Relaxed structures from a DFT study of SiCl2(CH3)2 adsorbed on Ru(0001)

They can include metastable forms and reference structures, such as a clean host or a free molecule. Learned potentials proposed many of the starting structures, and made any amorphous part.

A slab (C2Cl2H6Ru64Si), relaxed in rev-vdW-DF2 with the first 32 atoms held:
75
Lattice="10.8425 0 0 -5.4212 9.3898 0 0 0 25" pbc="T T F"
Ru 0 1.565 6
Ru 2.711 1.565 6
Ru 5.421 1.565 6
Ru 8.132 1.565 6
Ru -1.355 3.912 6
Ru 1.355 3.912 6
Ru 4.066 3.912 6
Ru 6.777 3.912 6
Ru -2.711 6.26 6
Ru 0 6.26 6
Ru 2.711 6.26 6
Ru 5.421 6.26 6
Ru -4.066 8.607 6
Ru -1.355 8.607 6
Ru 1.355 8.607 6
Ru 4.066 8.607 6
Ru 1.355 0.783 8.138
Ru 4.066 0.783 8.138
Ru 6.777 0.783 8.138
Ru 9.487 0.783 8.138
Ru 0 3.13 8.138
Ru 2.711 3.13 8.138
Ru 5.421 3.13 8.138
Ru 8.132 3.13 8.138
Ru -1.355 5.477 8.138
Ru 1.355 5.477 8.138
Ru 4.066 5.477 8.138
Ru 6.777 5.477 8.138
Ru -2.711 7.825 8.138
Ru 0 7.825 8.138
Ru 2.711 7.825 8.138
Ru 5.421 7.825 8.138
Ru 0.007 1.563 10.261
Ru 2.718 1.559 10.272
Ru 5.426 1.567 10.266
Ru 8.14 1.56 10.267
Ru -1.345 3.906 10.27
Ru 1.362 3.909 10.272
Ru 4.071 3.909 10.287
Ru 6.777 3.907 10.266
Ru -2.706 6.253 10.267
Ru 0.01 6.254 10.27
Ru 2.717 6.255 10.272
Ru 5.43 6.256 10.272
Ru -4.061 8.604 10.274
Ru -1.348 8.607 10.267
Ru 1.366 8.602 10.27
Ru 4.072 8.602 10.261
Ru 1.343 0.757 12.324
Ru 4.081 0.758 12.324
Ru 6.779 0.784 12.333
Ru 9.493 0.779 12.334
Ru -0.02 3.13 12.326
Ru 5.456 3.11 12.325
Ru 8.131 3.127 12.333
Ru -1.351 5.471 12.33
Ru 1.33 5.492 12.325
Ru 6.805 5.476 12.324
Ru -2.708 7.823 12.332
Ru 0.008 7.824 12.33
Ru 2.701 7.841 12.326
Ru 5.437 7.848 12.324
Ru 2.702 3.115 12.376
Ru 4.075 5.492 12.376
Cl 2.681 2.775 14.977
H 0.935 5.729 14.961
Cl 4.357 5.666 14.98
Si 2.871 4.595 16.014
C 1.273 5.522 15.993
H 0.489 4.934 16.495
H 1.391 6.487 16.51
H 4.507 3.643 17.599
C 3.56 4.193 17.691
H 2.847 3.576 18.256
H 3.745 5.119 18.256

A slab (C2Cl2H6Ru64Si), relaxed in rev-vdW-DF2 with the first 32 atoms held:
75
Lattice="10.8425 0 0 -5.4212 9.3898 0 0 0 25" pbc="T T F"
Ru 0 1.565 6
Ru 2.711 1.565 6
Ru 5.421 1.565 6
Ru 8.132 1.565 6
Ru -1.355 3.912 6
Ru 1.355 3.912 6
Ru 4.066 3.912 6
Ru 6.777 3.912 6
Ru -2.711 6.26 6
Ru 0 6.26 6
Ru 2.711 6.26 6
Ru 5.421 6.26 6
Ru -4.066 8.607 6
Ru -1.355 8.607 6
Ru 1.355 8.607 6
Ru 4.066 8.607 6
Ru 1.355 0.783 8.138
Ru 4.066 0.783 8.138
Ru 6.777 0.783 8.138
Ru 9.487 0.783 8.138
Ru 0 3.13 8.138
Ru 2.711 3.13 8.138
Ru 5.421 3.13 8.138
Ru 8.132 3.13 8.138
Ru -1.355 5.477 8.138
Ru 1.355 5.477 8.138
Ru 4.066 5.477 8.138
Ru 6.777 5.477 8.138
Ru -2.711 7.825 8.138
Ru 0 7.825 8.138
Ru 2.711 7.825 8.138
Ru 5.421 7.825 8.138
Ru 0.005 1.563 10.265
Ru 2.718 1.559 10.268
Ru 5.429 1.562 10.264
Ru 8.139 1.561 10.272
Ru -1.349 3.909 10.276
Ru 1.359 3.907 10.271
Ru 4.075 3.907 10.271
Ru 6.784 3.909 10.276
Ru -2.703 6.256 10.265
Ru 0.006 6.255 10.27
Ru 2.718 6.256 10.265
Ru 5.429 6.256 10.269
Ru -4.058 8.604 10.268
Ru -1.35 8.604 10.267
Ru 1.362 8.605 10.272
Ru 4.073 8.607 10.272
Ru 1.354 0.782 12.333
Ru 4.072 0.783 12.334
Ru 6.767 0.754 12.327
Ru 9.502 0.755 12.326
Ru 0.029 3.131 12.327
Ru 2.713 3.125 12.334
Ru 5.399 3.13 12.326
Ru -1.341 5.497 12.33
Ru 1.359 5.474 12.33
Ru 4.069 5.474 12.33
Ru 6.77 5.496 12.329
Ru -2.708 7.822 12.334
Ru -0.001 7.826 12.331
Ru 2.714 7.824 12.332
Ru 5.427 7.826 12.332
Ru 8.135 3.136 12.383
Cl 8.141 2.746 14.919
H 6.507 5.823 15.009
H -1.136 5.859 15.012
C 6.535 5.349 16.007
C -1.155 5.383 16.01
H -0.272 4.734 16.101
H 5.667 4.68 16.096
Si 8.121 4.429 16.248
H 6.452 6.145 16.762
H -1.09 6.181 16.767
Cl 8.13 3.52 18.103

A slab (C2Cl2H6Ru64Si), relaxed in rev-vdW-DF2 with the first 32 atoms held:
75
Lattice="10.8425 0 0 -5.4212 9.3898 0 0 0 25" pbc="T T F"
Ru 0 1.565 6
Ru 2.711 1.565 6
Ru 5.421 1.565 6
Ru 8.132 1.565 6
Ru -1.355 3.912 6
Ru 1.355 3.912 6
Ru 4.066 3.912 6
Ru 6.777 3.912 6
Ru -2.711 6.26 6
Ru 0 6.26 6
Ru 2.711 6.26 6
Ru 5.421 6.26 6
Ru -4.066 8.607 6
Ru -1.355 8.607 6
Ru 1.355 8.607 6
Ru 4.066 8.607 6
Ru 1.355 0.783 8.138
Ru 4.066 0.783 8.138
Ru 6.777 0.783 8.138
Ru 9.487 0.783 8.138
Ru 0 3.13 8.138
Ru 2.711 3.13 8.138
Ru 5.421 3.13 8.138
Ru 8.132 3.13 8.138
Ru -1.355 5.477 8.138
Ru 1.355 5.477 8.138
Ru 4.066 5.477 8.138
Ru 6.777 5.477 8.138
Ru -2.711 7.825 8.138
Ru 0 7.825 8.138
Ru 2.711 7.825 8.138
Ru 5.421 7.825 8.138
Ru 0.003 1.559 10.271
Ru 2.72 1.559 10.271
Ru 5.429 1.562 10.276
Ru 8.138 1.562 10.276
Ru -1.349 3.908 10.27
Ru 1.363 3.908 10.265
Ru 4.074 3.908 10.269
Ru 6.784 3.908 10.265
Ru -2.706 6.257 10.266
Ru 0.007 6.258 10.272
Ru 2.717 6.259 10.271
Ru 5.43 6.256 10.268
Ru -4.059 8.602 10.268
Ru -1.347 8.604 10.264
Ru 1.362 8.604 10.272
Ru 4.071 8.605 10.265
Ru 1.358 0.777 12.334
Ru 4.044 0.783 12.327
Ru 9.516 0.784 12.327
Ru 0.004 3.126 12.33
Ru 2.713 3.126 12.33
Ru 5.415 3.149 12.329
Ru 8.146 3.15 12.33
Ru -1.356 5.479 12.331
Ru 1.359 5.477 12.332
Ru 4.072 5.479 12.332
Ru 6.779 5.474 12.334
Ru -2.704 7.826 12.334
Ru -0.01 7.797 12.327
Ru 2.725 7.798 12.326
Ru 5.42 7.825 12.333
Ru 6.78 0.789 12.384
Cl 6.791 0.413 14.924
H 5.151 3.487 15
H 8.347 3.531 15
C 5.181 3.018 16.001
C 8.332 3.061 16.001
H 4.314 2.35 16.097
H 9.218 2.417 16.095
Si 6.769 2.102 16.245
H 5.099 3.82 16.752
H 8.393 3.864 16.752
Cl 6.781 1.203 18.105

A slab (C2Cl2H6Ru64Si), relaxed in rev-vdW-DF2 with the first 32 atoms held:
75
Lattice="10.8425 0 0 -5.4212 9.3898 0 0 0 25" pbc="T T F"
Ru 0 1.565 6
Ru 2.711 1.565 6
Ru 5.421 1.565 6
Ru 8.132 1.565 6
Ru -1.355 3.912 6
Ru 1.355 3.912 6
Ru 4.066 3.912 6
Ru 6.777 3.912 6
Ru -2.711 6.26 6
Ru 0 6.26 6
Ru 2.711 6.26 6
Ru 5.421 6.26 6
Ru -4.066 8.607 6
Ru -1.355 8.607 6
Ru 1.355 8.607 6
Ru 4.066 8.607 6
Ru 1.355 0.783 8.138
Ru 4.066 0.783 8.138
Ru 6.777 0.783 8.138
Ru 9.487 0.783 8.138
Ru 0 3.13 8.138
Ru 2.711 3.13 8.138
Ru 5.421 3.13 8.138
Ru 8.132 3.13 8.138
Ru -1.355 5.477 8.138
Ru 1.355 5.477 8.138
Ru 4.066 5.477 8.138
Ru 6.777 5.477 8.138
Ru -2.711 7.825 8.138
Ru 0 7.825 8.138
Ru 2.711 7.825 8.138
Ru 5.421 7.825 8.138
Ru 0.007 1.561 10.272
Ru 2.716 1.563 10.265
Ru 5.428 1.559 10.268
Ru 8.14 1.562 10.264
Ru -1.348 3.909 10.276
Ru 1.361 3.909 10.275
Ru 4.069 3.907 10.271
Ru 6.786 3.907 10.272
Ru -2.703 6.256 10.27
Ru 0.007 6.256 10.265
Ru 2.717 6.255 10.269
Ru 5.428 6.256 10.265
Ru -4.059 8.607 10.272
Ru -1.347 8.604 10.268
Ru 1.36 8.604 10.267
Ru 4.073 8.606 10.272
Ru 1.37 0.755 12.326
Ru 4.065 0.782 12.333
Ru 6.783 0.783 12.334
Ru 9.478 0.753 12.326
Ru 2.74 3.131 12.327
Ru 5.423 3.125 12.333
Ru 8.109 3.131 12.327
Ru -1.362 5.496 12.329
Ru 1.369 5.497 12.33
Ru 4.07 5.474 12.33
Ru 6.779 5.473 12.33
Ru -2.704 7.827 12.332
Ru 0.004 7.821 12.334
Ru 2.71 7.825 12.331
Ru 5.425 7.824 12.332
Ru 0.003 3.136 12.383
Cl -0.014 2.746 14.921
H 1.717 5.772 15.02
H -1.476 5.904 15.009
C 1.672 5.295 16.016
C -1.476 5.432 16.009
H 2.518 4.599 16.104
H -2.381 4.815 16.101
Si 0.056 4.426 16.252
H 1.78 6.086 16.775
H -1.514 6.236 16.761
Cl 0.012 3.518 18.107

A slab (C2Cl2H6Ru64Si), relaxed in rev-vdW-DF2 with the first 32 atoms held:
75
Lattice="10.8425 0 0 -5.4212 9.3898 0 0 0 25" pbc="T T F"
Ru 0 1.565 6
Ru 2.711 1.565 6
Ru 5.421 1.565 6
Ru 8.132 1.565 6
Ru -1.355 3.912 6
Ru 1.355 3.912 6
Ru 4.066 3.912 6
Ru 6.777 3.912 6
Ru -2.711 6.26 6
Ru 0 6.26 6
Ru 2.711 6.26 6
Ru 5.421 6.26 6
Ru -4.066 8.607 6
Ru -1.355 8.607 6
Ru 1.355 8.607 6
Ru 4.066 8.607 6
Ru 1.355 0.783 8.138
Ru 4.066 0.783 8.138
Ru 6.777 0.783 8.138
Ru 9.487 0.783 8.138
Ru 0 3.13 8.138
Ru 2.711 3.13 8.138
Ru 5.421 3.13 8.138
Ru 8.132 3.13 8.138
Ru -1.355 5.477 8.138
Ru 1.355 5.477 8.138
Ru 4.066 5.477 8.138
Ru 6.777 5.477 8.138
Ru -2.711 7.825 8.138
Ru 0 7.825 8.138
Ru 2.711 7.825 8.138
Ru 5.421 7.825 8.138
Ru 0.009 1.561 10.272
Ru 2.715 1.559 10.267
Ru 5.431 1.559 10.27
Ru 8.138 1.56 10.273
Ru -1.35 3.907 10.261
Ru 1.36 3.91 10.274
Ru 4.074 3.912 10.267
Ru 6.787 3.907 10.27
Ru -2.703 6.255 10.267
Ru 0.008 6.258 10.261
Ru 2.718 6.254 10.272
Ru 5.426 6.262 10.266
Ru -4.065 8.602 10.266
Ru -1.345 8.601 10.27
Ru 1.362 8.604 10.272
Ru 4.071 8.604 10.287
Ru 1.384 0.781 12.324
Ru 4.071 0.776 12.33
Ru 6.751 0.797 12.325
Ru 2.713 3.128 12.332
Ru 5.429 3.129 12.33
Ru 8.122 3.146 12.326
Ru 0.016 3.153 12.324
Ru -1.349 5.474 12.334
Ru 1.343 5.452 12.324
Ru 4.082 5.454 12.325
Ru 6.779 5.479 12.333
Ru -2.711 7.822 12.333
Ru -0.019 7.825 12.326
Ru 5.456 7.804 12.325
Ru 9.496 0.797 12.375
Ru 2.702 7.81 12.376
H 6.363 1.038 14.963
Cl 9.792 0.971 14.978
Cl 2.676 7.477 14.98
C 6.709 0.842 15.994
Si 2.88 9.297 16.014
H 5.926 0.265 16.511
H 6.836 1.813 16.498
H 4.506 8.327 17.599
C 3.57 8.894 17.69
H 9.191 0.43 18.249
H 2.847 8.291 18.261
